Relaxed surfaces of Zr9Te8 (Imm2)

Miller indices refer to the conventional cell with roughly a = 3.9 Å, b = 3.8 Å, c = 57.0 Å. A slab's termination, or an adsorbate's site, needn't be the most stable one. Unless it was free, the lattice is the bulk crystal's, which may come from another functional.

A (001) slab (16 Te and 18 Zr atoms), relaxed in r2SCAN with the first 24 atoms held:
34
Lattice="5.3989 0 0 0.1168 5.3977 0 0 0 43.5026" pbc="T T F"
Zr 0.116 2.642 12.016
Zr 2.873 5.341 12.016
Te 4.136 1.292 14.218
Te 1.495 3.991 14.218
Zr 1.436 1.292 15.336
Zr 4.194 3.991 15.336
Te 2.816 2.641 17.536
Te 0.175 5.34 17.536
Zr 0.117 2.641 18.651
Zr 2.874 5.34 18.651
Te 4.137 1.291 20.851
Te 1.496 3.99 20.851
Zr 1.438 1.291 21.965
Zr 4.196 3.99 21.965
Te 2.818 2.639 24.164
Te 0.177 5.338 24.164
Zr 0.118 2.639 25.277
Zr 2.876 5.338 25.277
Te 4.14 1.289 27.476
Te 1.498 3.987 27.476
Zr 1.44 1.288 28.585
Zr 4.198 3.987 28.585
Te 2.821 2.636 30.762
Te 0.18 5.335 30.762
Te 1.493 3.99 7.489
Zr 1.435 1.292 8.792
Zr 4.193 3.993 8.792
Te 2.829 2.628 10.893
Te 0.16 5.355 10.894
Zr 0.121 2.636 31.897
Zr 2.879 5.335 31.973
Zr 2.82 2.635 33.696
Zr 0.18 5.334 33.696
Te 0.121 2.636 34.954

A (001) slab (16 Te and 18 Zr atoms), relaxed in r2SCAN with the first 22 atoms held:
34
Lattice="5.3989 0 0 0.1168 5.3977 0 0 0 41.2581" pbc="T T F"
Zr 0.116 2.642 12.016
Zr 2.873 5.341 12.016
Te 4.136 1.292 14.218
Te 1.495 3.991 14.218
Zr 1.436 1.292 15.336
Zr 4.194 3.991 15.336
Te 2.816 2.641 17.536
Te 0.175 5.34 17.536
Zr 0.117 2.641 18.651
Zr 2.874 5.34 18.651
Te 4.137 1.291 20.851
Te 1.496 3.99 20.851
Zr 1.438 1.291 21.965
Zr 4.196 3.99 21.965
Te 2.818 2.639 24.164
Te 0.177 5.338 24.164
Zr 0.118 2.639 25.277
Zr 2.876 5.338 25.277
Te 4.14 1.289 27.476
Te 1.498 3.987 27.476
Zr 1.44 1.288 28.585
Zr 4.198 3.987 28.585
Te 4.135 1.293 7.489
Te 1.494 3.992 7.489
Zr 1.436 1.293 8.74
Zr 4.194 3.992 8.74
Te 2.815 2.642 10.909
Te 0.174 5.341 10.909
Te 2.82 2.637 30.76
Te 0.179 5.336 30.76
Zr 0.12 2.637 32.006
Zr 2.878 5.336 32.006
Zr 2.82 2.637 33.671
Zr 0.179 5.336 33.671
